Relaxed structures: Fm-3m Rb2PtCl6(110) on F-43m InP(110)

1 cell of Rb2PtCl6(110) on 3 of InP(110), with [1-10] along [1-1-2]; the film is strained by +3.6% and +3.6% in the plane and −1.8% along its normal. The learned potential PET-MAD placed the film on the substrate, for up to three pairs of terminations. DFT then relaxed up to 6 Å on each side of the interface, with the rest of the substrate held and the rest of the film rigid, and the same atoms of each slab alone.

The interface (36 Cl, 33 In, 33 P, 6 Pt and 12 Rb atoms), relaxed in r2SCAN+rVV10:
120
Lattice="4.162 5.886 0 -8.3241 5.886 0 0 0 57.6" pbc="T T F"
P -2.083 4.235 7.26
P 2.079 4.235 7.26
P -2.083 10.121 7.26
In -4.165 5.468 7.921
In -0.003 5.468 7.921
In -4.165 11.354 7.921
In -2.078 2.93 9.48
In -6.24 8.816 9.48
In -2.078 8.816 9.48
P 0.002 1.466 9.58
P -4.16 7.352 9.58
P 0.002 7.352 9.58
P -2.08 4.383 11.614
P 2.082 4.383 11.614
P -2.08 10.269 11.614
In -4.16 5.865 11.674
In 0.002 5.865 11.674
In -4.16 11.752 11.674
P 0 1.472 13.72
In -2.081 2.943 13.72
In 2.081 2.943 13.72
P -4.162 7.357 13.72
P 0 7.357 13.72
In -2.081 8.829 13.72
In 0 0 15.801
P -6.243 4.414 15.801
P -2.081 4.415 15.801
P 2.081 4.415 15.801
In -4.162 5.886 15.801
In 0 5.886 15.801
P 0 1.472 17.882
In -2.081 2.943 17.882
In 2.081 2.943 17.882
P -4.162 7.357 17.882
P 0 7.357 17.882
In -2.081 8.829 17.882
In 0 0 19.963
P -6.243 4.414 19.963
P -2.081 4.415 19.963
P 2.081 4.415 19.963
In -4.162 5.886 19.963
In 0 5.886 19.963
P 0 1.472 22.044
In -2.081 2.943 22.044
In 2.081 2.943 22.044
P -4.162 7.357 22.044
P 0 7.357 22.044
In -2.081 8.829 22.044
P 2.031 4.477 24.03
In -4.136 5.838 24.076
In -4.155 11.735 24.09
P -2.067 4.37 24.175
In -0.055 5.954 24.188
P -2.067 10.255 24.188
In -6.307 8.712 25.917
P -4.142 7.419 26.09
P -0.088 1.449 26.152
In -2.113 3.027 26.393
P 0.031 7.32 26.362
In -2.034 8.866 26.397
In -4.246 5.651 27.846
P 2.045 4.266 27.985
In -4.113 11.559 28.064
In -0.104 5.733 28.433
P -2.215 4.381 28.569
P -2.085 10.216 28.61
Cl -6.072 8.506 29.277
Cl -1.236 1.415 29.686
Cl -0.425 7.739 30.186
Pt 1.225 6.25 30.92
Cl 2.855 4.813 31.704
Rb -3.464 4.516 31.846
Rb 0.705 2.094 32.173
Cl -0.346 5.207 32.228
Cl -2.275 2.002 33.361
Cl -4.32 7.733 33.428
Cl -6.294 5.052 33.476
Cl -3.352 5.023 35.068
Rb 3.045 5.051 35.058
Pt -5.244 6.386 35.111
Rb -0.992 7.797 35.063
Cl 1.184 1.869 35.245
Cl -6.174 4.998 36.736
Cl -4.252 7.73 36.731
Cl -2.167 1.838 36.88
Cl 0.066 4.993 36.884
Rb 1.012 1.958 38.519
Rb -3.118 4.878 38.517
Cl 2.938 5.002 38.516
Pt 1.031 6.359 38.514
Cl -0.879 7.714 38.517
Cl -2.171 1.844 40.146
Cl 0.069 4.998 40.151
Cl -6.177 4.993 40.299
Cl -4.248 7.724 40.295
Cl 1.201 1.828 41.933
Rb 3.125 4.878 41.932
Cl -3.304 5.002 41.931
Pt -5.212 6.359 41.929
Rb -1.069 7.844 41.934
Cl -6.174 4.998 43.566
Cl -4.252 7.73 43.561
Cl -2.167 1.838 43.71
Cl 0.066 4.993 43.714
Rb 1.017 1.959 45.33
Rb -3.122 4.877 45.332
Cl 2.941 5.014 45.331
Cl -0.879 7.707 45.336
Pt 1.032 6.359 45.355
Cl -2.182 1.819 47.022
Cl 0.088 5.019 47.029
Cl -6.169 5.008 47.062
Cl -4.254 7.708 47.056
Rb 3.319 4.74 48.627
Rb -1.257 7.984 48.634
Cl 1.204 1.83 48.726
Cl -3.3 5.009 48.73
Pt -5.211 6.362 48.725
Cl -6.186 4.991 50.338
Cl -4.24 7.743 50.33

The strained slab of Fm-3m Rb2PtCl6(110) alone (36 Cl, 6 Pt and 12 Rb atoms), relaxed in r2SCAN+rVV10:
54
Lattice="4.162 5.886 0 -8.3241 5.886 0 0 0 33.6" pbc="T T F"
Cl -2.169 1.848 6.698
Cl 0.058 4.998 6.698
Cl 2.935 5.017 8.322
Pt 1.026 6.366 8.31
Cl -0.882 7.715 8.325
Rb 0.807 2.106 8.379
Rb -2.917 4.739 8.382
Cl -2.177 1.834 9.972
Cl -6.166 5.014 10.014
Cl 0.069 5.01 9.971
Cl -4.268 7.71 10.01
Cl 1.198 1.823 11.686
Rb 3.128 4.877 11.685
Cl -3.306 5.02 11.688
Pt -5.217 6.364 11.669
Rb -1.075 7.852 11.687
Cl -6.177 5.001 13.313
Cl -4.255 7.733 13.308
Cl -2.17 1.841 13.457
Cl 0.063 4.996 13.461
Rb 1.009 1.961 15.096
Rb -3.121 4.88 15.094
Cl 2.935 5.005 15.093
Pt 1.028 6.362 15.091
Cl -0.883 7.717 15.094
Cl -2.174 1.847 16.723
Cl 0.066 5.001 16.728
Cl -6.18 4.996 16.876
Cl -4.251 7.726 16.872
Cl 1.198 1.831 18.509
Rb 3.122 4.88 18.509
Cl -3.308 5.005 18.508
Pt -5.215 6.362 18.506
Rb -1.072 7.847 18.511
Cl -6.177 5.001 20.143
Cl -4.255 7.733 20.138
Cl -2.17 1.841 20.287
Cl 0.063 4.996 20.291
Rb 1.014 1.962 21.907
Rb -3.126 4.88 21.909
Cl 2.938 5.017 21.908
Pt 1.028 6.362 21.932
Cl -0.882 7.709 21.913
Cl -2.186 1.821 23.599
Cl -6.172 5.011 23.639
Cl 0.085 5.021 23.606
Cl -4.258 7.711 23.632
Rb 3.316 4.743 25.204
Rb -1.26 7.987 25.21
Cl 1.201 1.833 25.303
Cl -3.303 5.012 25.307
Pt -5.214 6.365 25.302
Cl -6.189 4.994 26.914
Cl -4.243 7.746 26.907
